Relaxed structures from a DFT study of randomly placed interstitial N atoms in IrAl (Pm-3m); 6.1 per 100 lattice sites, begun on the site that a DFT search chose

They can include metastable forms, forms that only their symmetry keeps from distorting, and reference structures, such as a clean host or a free molecule. Many lattices were held, and may come from another functional. Learned potentials proposed many of the starting structures, and made any amorphous part.

A periodic cell (106 Al, 106 Ir and 13 N atoms), relaxed in PBEsol with the lattice free:
225
Lattice="-0.0099 -12.5746 5.9409 2.949 -6.3168 -11.9445 14.8999 3.1783 3.0148" pbc="T T T"
Al 4.394 -7.745 -10.424
Ir 2.92 -9.32 -9.119
Ir 5.897 -9.307 -9.061
Ir 2.916 -6.221 -8.964
Ir 11.907 -6.416 -8.908
Ir 5.907 -6.254 -8.902
Ir 8.889 -6.327 -8.912
Al 4.236 -11.163 -7.707
Al 4.518 -14.278 -7.562
Al 7.48 -11.003 -7.534
Al 7.436 -4.702 -7.464
Al 4.397 -4.643 -7.473
Al 16.339 -4.597 -7.48
Al 10.391 -10.915 -7.427
Al 7.288 -7.874 -7.365
Al 10.396 -7.857 -7.393
Al 13.52 -7.867 -7.384
Al 4.407 -7.848 -7.445
Al 10.382 -4.852 -7.399
Al 13.379 -4.746 -7.432
Ir 2.883 -9.706 -6.382
Ir 5.805 -9.843 -6.345
N 15.258 -7.904 -6.177
Ir 2.922 -12.871 -6.113
Ir 5.897 -12.702 -6.084
Ir 2.916 -15.84 -6.032
Ir 5.918 -15.837 -6
Ir 8.888 -12.538 -5.974
Ir 11.814 -12.475 -5.963
Ir 14.837 -9.867 -6.003
Ir 8.854 -9.411 -5.972
Ir 11.922 -9.382 -5.956
Ir 2.939 -6.096 -6.042
Ir 5.898 -5.932 -5.964
Ir 14.869 -5.94 -5.954
Ir 8.945 -3.285 -5.966
Ir 11.892 -3.205 -5.972
Ir 2.914 -3.1 -5.963
Ir 5.94 -3.119 -5.959
Ir 8.853 -6.307 -5.939
Ir 11.918 -6.334 -5.929
Ir 14.86 -3.084 -5.93
N 5.88 -7.967 -5.648
Al 4.221 -11.243 -4.715
Al 4.487 -14.269 -4.564
Al 10.304 -14.15 -4.567
N 3.127 -8.804 -4.608
Al 16.316 -8.043 -4.599
Al 4.408 -17.318 -4.502
Al 7.413 -17.326 -4.491
Al 7.401 -14.166 -4.508
Al 13.245 -14.169 -4.485
Al 16.334 -11.19 -4.521
Al 7.47 -11.043 -4.458
Al 13.319 -11.015 -4.463
Al 10.336 -10.891 -4.465
Al 13.39 -7.875 -4.453
Al 10.368 -7.849 -4.479
Al 10.396 -4.762 -4.458
Al 13.345 -4.726 -4.458
Al 16.46 -4.673 -4.463
Al 13.296 -1.564 -4.525
N 5.751 -10.325 -4.357
Al 7.357 -7.893 -4.426
Al 4.492 -7.637 -4.441
Al 1.483 -4.703 -4.445
Al 7.41 -4.672 -4.414
Al 4.384 -4.641 -4.398
Al 10.484 -1.682 -4.436
Al 16.21 -1.506 -4.378
N 2.876 -11.021 -3.452
N 11.707 -14.151 -3.326
N 14.487 -1.565 -3.085
Ir 11.855 -16.139 -2.962
Ir 2.916 -15.834 -3.04
Ir 5.931 -15.795 -3.04
Ir 8.919 -15.839 -3.02
Ir 14.781 -15.71 -3.012
Ir 17.78 -15.658 -2.995
Ir 2.981 -12.997 -3.037
Ir 8.9 -12.557 -2.976
Ir 14.775 -12.591 -2.992
Ir 14.858 -9.506 -3.033
Ir 8.889 -9.343 -2.95
Ir 11.87 -9.313 -2.964
Ir 14.88 -6.384 -3.029
Ir 11.882 -6.291 -2.97
Ir 8.877 -6.245 -2.97
Ir 11.902 -3.262 -2.955
Ir 8.91 -3.153 -2.959
Ir 2.966 -3.032 -2.981
Ir 5.921 -2.821 -2.954
Ir 5.935 -12.714 -2.915
Ir 11.814 -12.173 -2.9
Ir 5.925 -6.446 -2.887
Ir 2.96 -6.267 -2.891
Ir 14.929 -3.515 -2.939
Ir 5.986 -9.409 -2.601
Ir 2.983 -9.193 -2.641
N 5.839 -4.613 -2.081
Al 10.482 -14.255 -1.661
Al 7.433 -14.281 -1.589
Al 1.59 -11.057 -1.638
Al 16.295 -7.922 -1.607
Al 1.317 -4.662 -1.604
Al 4.484 -14.267 -1.521
Al 13.348 -14.152 -1.505
Al 16.277 -14.13 -1.497
Al 4.481 -11.091 -1.487
Al 16.314 -11.093 -1.542
Al 1.362 -7.856 -1.451
Al 13.408 -7.863 -1.479
Al 10.412 -7.737 -1.512
Al 13.4 -4.81 -1.458
Al 10.415 -4.697 -1.48
Al 10.46 -1.594 -1.501
Al 1.415 -1.499 -1.535
Al 7.483 -1.535 -1.455
Al 13.396 -1.548 -1.519
Al 4.463 -1.427 -1.486
Al 7.496 -11.053 -1.392
Al 10.301 -10.878 -1.41
Al 13.337 -10.904 -1.428
Al 7.429 -7.727 -1.408
Al 16.405 -4.734 -1.447
Al 7.547 -4.641 -1.392
Al 4.52 -7.839 -1.325
Al 4.145 -4.659 -1.348
N 2.554 -4.678 -0.207
Ir 8.971 -13.054 -0.076
Ir 3.07 -12.647 -0.1
Ir 6.034 -12.691 -0.026
Ir 11.852 -12.619 -0.032
Ir 14.827 -12.526 -0.003
N 8.901 -10.998 0.038
Ir 14.901 -9.477 -0.005
Ir 11.808 -9.33 0.019
Ir 8.932 -8.955 0.034
Ir 14.898 -6.294 0.029
Ir 11.877 -6.23 0.021
Ir 8.955 -3.084 0.033
Ir 11.937 -3.111 -0.01
Ir 14.871 -3.147 -0.003
Ir 2.986 -2.697 -0.01
Ir 8.943 -0.065 0.029
Ir 5.982 0.03 0.032
Ir 11.906 -0.001 -0.021
Ir 2.966 0.101 0.032
Ir 14.846 0.091 -0.029
Ir 2.924 -9.548 0.089
Ir 6.1 -9.392 0.142
Ir 2.912 -6.638 0.093
Ir 5.878 -6.262 0.142
Ir 8.911 -6.111 0.058
Ir 5.939 -2.939 0.061
Al 4.438 -14.155 1.428
Al 4.492 -11.346 1.421
Al 1.464 -11.133 1.441
Al 7.512 -11.091 1.449
Al 10.287 -11.1 1.411
Al 16.392 -11.046 1.45
Al 13.272 -10.917 1.448
Al 13.371 -7.795 1.414
Al 1.427 -4.588 1.362
Al 7.444 -14.219 1.461
Al 1.504 -14.109 1.475
N 4.521 -9.489 1.491
Al 1.429 -8.017 1.5
Al 13.387 -4.715 1.511
Al 7.411 -4.582 1.515
Al 10.425 -4.62 1.516
Al 4.485 -4.499 1.477
Al 10.479 -1.558 1.535
Al 13.414 -1.531 1.514
Al 7.435 1.476 1.513
Al 10.427 1.504 1.486
Al 13.34 1.638 1.471
Al 7.403 -7.712 1.596
Al 10.383 -7.726 1.573
Al 7.457 -1.546 1.55
Al 4.457 -1.448 1.56
Al 4.45 -7.636 1.71
Ir 2.943 -5.888 2.847
Ir 8.92 -12.7 2.936
Ir 11.471 -9.586 2.937
Ir 15.191 -9.401 2.912
N 13.301 -8.849 2.946
Ir 2.95 -12.64 2.965
Ir 5.989 -12.544 2.968
Ir 11.847 -12.544 2.96
Ir 14.854 -12.163 2.997
Ir 2.868 -9.844 2.993
Ir 8.768 -9.385 2.981
Ir 14.913 -6.347 2.962
Ir 8.889 -6.168 3.008
Ir 11.819 -6.191 2.976
Ir 5.972 -6.12 3.027
Ir 14.847 -3.19 3.013
Ir 8.951 -3.078 3.024
Ir 11.915 -3.114 2.992
Ir 5.967 -3.025 3.036
Ir 11.914 0.082 2.992
Ir 14.859 0.219 2.95
Ir 5.967 -9.506 3.056
N 3.195 -7.86 3.21
Al 13.284 -10.873 4.43
Al 13.407 -4.838 4.415
Al 13.528 -1.501 4.362
Al 1.409 -11.098 4.489
Al 4.493 -11.071 4.508
Al 10.286 -11.08 4.465
Al 7.458 -11.037 4.455
Al 4.539 -7.861 4.541
Al 7.42 -7.818 4.49
Al 10.286 -7.847 4.483
Al 13.307 -7.827 4.496
Al 10.361 -4.721 4.451
Ir 11.793 -9.446 5.937
Ir 14.824 -9.424 5.942
Ir 14.886 -3.344 5.896
Ir 5.962 -9.459 5.974
Ir 8.886 -9.544 5.989
Ir 11.821 -6.398 5.955
Ir 14.867 -6.418 5.959
Al 13.3 -7.879 7.459

A periodic cell (106 Al, 106 Ir and 13 N atoms), relaxed in PBEsol with the lattice free:
225
Lattice="-3.0943 12.1843 5.9881 3.0758 -6.109 12.0008 15.3108 3.0086 -0.0058" pbc="T T T"
Al 10.647 1.541 1.486
Al 7.67 1.556 1.506
Al 10.718 4.534 1.51
Al 13.715 4.569 1.54
Al 1.476 1.509 1.569
Al 4.698 1.601 1.613
Al 7.634 4.632 1.613
Ir 15.286 3.046 2.947
Ir 3.071 0.021 2.991
Ir 6.151 0.036 3.01
Ir 9.185 3.047 3.024
Ir 12.218 2.98 3.003
Ir 12.335 5.988 3.022
Ir -0.058 6.063 3.043
Ir 2.926 6.076 3.021
Ir 5.771 6.143 2.993
Ir 9.523 6.077 3.029
Ir -0.002 3.022 3.054
Ir 6.124 3.069 3.078
Ir 3.044 3.035 3.161
N 7.645 6.086 3.742
Al 1.481 -1.513 4.419
Al -1.534 7.774 4.44
Al 4.401 7.788 4.372
Al 10.66 10.777 4.394
Al 4.568 -1.453 4.458
Al 13.83 1.424 4.46
Al 1.528 1.49 4.504
Al 4.558 1.494 4.517
Al 7.647 1.513 4.522
Al 10.696 1.496 4.538
Al 10.768 4.41 4.543
Al 13.835 4.41 4.48
Al 13.799 7.55 4.472
Al 1.473 7.637 4.468
Al 7.664 10.647 4.468
Al 1.495 4.547 4.559
Al 7.706 4.472 4.634
Al 4.555 4.583 4.592
Al 10.891 7.63 4.592
Al 7.616 7.719 4.611
N 12.465 7.592 5.791
Ir 12.197 9.618 5.85
Ir 12.125 12.407 5.807
Ir 0.052 9.227 5.946
Ir 2.989 9.248 5.917
Ir 6.006 9.315 5.945
Ir 9.076 12.213 5.948
Ir 3.123 12.287 5.943
Ir 6.113 12.258 5.941
Ir 12.214 -0.071 6.03
Ir 3.032 -0.015 5.987
Ir 6.104 -0.025 5.985
Ir 9.181 -0.023 6.02
Ir 6.002 2.784 6.039
Ir 12.327 2.808 6.024
Ir 15.375 2.93 5.973
Ir 0.034 2.953 6.009
Ir 12.381 5.583 6.022
Ir 9.539 6.025 6.031
Ir -0.063 6.144 5.982
Ir 2.907 6.112 5.983
Ir 5.716 6.563 5.977
Ir 9.189 9.16 6.002
Ir 9.175 2.942 6.057
Ir 3.046 3.017 6.055
N 6.504 4.74 6.052
Ir 0.365 12.349 6.06
Ir 15.328 -0.063 6.231
Al 13.802 7.514 7.328
Al -1.506 10.816 7.284
Al 4.553 -1.473 7.407
Al 7.654 -1.534 7.418
Al -1.357 7.737 7.394
Al 7.571 7.729 7.369
Al 4.559 10.766 7.436
Al 10.529 13.741 7.415
Al 10.709 -1.556 7.528
Al 1.559 -1.55 7.533
Al 13.846 1.401 7.495
Al 1.569 1.465 7.516
Al 4.536 1.465 7.546
Al 7.559 1.474 7.529
Al 10.798 4.297 7.527
Al 13.934 4.367 7.508
Al 1.49 4.562 7.494
Al 4.472 4.578 7.495
Al 7.642 4.653 7.503
Al 1.482 7.658 7.451
Al 10.657 7.652 7.485
Al 4.376 7.767 7.517
Al 1.571 10.743 7.462
Al 7.562 10.682 7.47
Al 10.468 10.757 7.452
Al 10.715 1.435 7.56
N 12.223 10.351 7.905
N 12.274 7.587 8.361
N 7.604 6.259 8.509
Ir 6.006 -2.998 8.613
Ir 12.232 12.418 8.581
Ir 9.239 -3.077 8.906
Ir -0.049 9.251 8.907
Ir 2.984 9.259 8.904
Ir 3.098 -3.048 9.022
Ir 3.106 -0.094 9.011
Ir 6.078 -0.073 8.979
Ir 9.079 -0.057 8.993
Ir 12.272 -0.088 9.032
Ir 12.669 2.853 9.049
Ir 15.467 2.918 9.015
Ir 0.055 2.983 8.965
Ir 3.004 2.985 9.038
Ir 5.929 3.054 9.016
Ir 8.755 3.096 9.022
Ir 12.385 5.628 8.991
Ir 9.532 5.899 9.009
Ir -0.086 6.099 8.99
Ir 2.869 6.145 8.974
Ir 5.657 6.151 9.033
Ir 6.029 9.188 8.959
Ir 9.136 9.152 9.024
Ir 6.065 12.215 9.008
Ir 9.086 12.219 8.975
Ir 15.324 -0.031 9.077
N 10.679 2.571 9.107
Ir 12.258 9.162 9.504
Al 7.604 7.501 10.337
N 12.205 11.297 10.296
Al 13.968 7.407 10.435
Al 1.428 7.759 10.36
Al 4.484 7.767 10.448
N 6.532 -2.912 10.5
Al 1.585 -1.602 10.543
Al 10.696 -1.552 10.488
Al 13.741 -1.561 10.519
Al 7.726 -1.49 10.524
Al 16.793 -1.508 10.479
Al 1.537 1.394 10.459
Al 4.6 1.409 10.474
Al 7.534 1.476 10.52
Al 10.765 4.275 10.452
Al 13.935 4.411 10.517
Al 1.537 4.556 10.503
Al 7.483 4.604 10.51
Al 10.499 7.536 10.504
Al 7.577 10.649 10.471
Al 4.565 10.692 10.48
Al 10.451 10.663 10.541
Al 13.97 10.699 10.499
Al 4.548 -4.691 10.579
Al 4.704 -1.66 10.555
Al 10.702 1.392 10.577
Al 13.84 1.381 10.59
Al 4.426 4.556 10.554
N 12.249 7.697 11.128
Ir 2.968 9.28 11.823
Ir 12.294 5.745 11.904
Ir 6.028 6.173 11.94
Ir 2.889 6.519 11.854
Ir 6.119 9.139 11.938
Ir 3.079 -3.113 12.031
Ir 15.18 -3.052 12.002
Ir 12.218 -3.033 12.01
Ir 17.967 -3.003 11.989
Ir 3.082 -0.18 12.016
Ir 12.228 -0.062 12.044
Ir 15.312 -0.061 12.022
Ir 9.152 -0.006 12.024
Ir 3.008 2.596 11.97
Ir 12.32 2.881 12.039
Ir 15.369 2.924 12.012
Ir 6.021 3.012 11.999
Ir 9.115 3.003 11.981
Ir 9.222 5.996 11.971
Ir 15.373 5.984 11.964
Ir -0.025 6.098 11.963
Ir 9.107 9.074 12.013
Ir -0.076 9.216 11.959
Ir 9.236 -2.999 12.077
Ir 6.088 -0.057 12.051
N 3.143 4.569 12.113
Ir 12.243 9.342 12.24
Ir 6.07 -3.08 12.405
Al 10.779 4.442 13.449
Al 7.584 4.496 13.373
Al 1.58 4.607 13.423
Al 4.497 4.6 13.438
Al 10.782 7.608 13.413
Al 13.78 7.572 13.418
Al 1.383 7.666 13.423
Al 4.499 7.725 13.358
Al 1.512 1.418 13.525
Al 4.569 1.423 13.519
Al 16.851 1.428 13.54
Al 13.87 1.464 13.54
Al 7.56 1.552 13.494
Al 13.803 4.49 13.487
Al 7.65 7.454 13.497
Al 4.533 -1.559 13.595
Al 7.63 -1.541 13.578
Al 10.715 1.475 13.55
Al 10.601 10.634 13.56
Al 13.82 10.682 13.567
N 7.622 5.67 14.822
Ir 3.026 3.008 14.941
Ir 5.959 3.085 14.945
Ir 9.561 6.121 14.929
Ir 12.335 6.092 14.909
Ir 15.33 6.105 14.876
Ir 5.705 6.225 14.915
Ir 2.92 6.252 14.899
Ir 9.229 3.029 14.97
Ir 12.308 2.963 15.037
Ir 15.316 3.042 14.996
Ir -0.095 6.12 14.956
Ir 9.163 9.06 14.983
Ir 12.2 9.167 15.029
Al 1.537 4.592 16.352
Al 4.51 4.637 16.418
Al 7.616 4.638 16.419
Al 13.677 7.621 16.387
Al 7.629 7.636 16.463
Al 10.711 7.65 16.477
Al 4.583 7.765 16.482
N 1.513 5.871 17.737
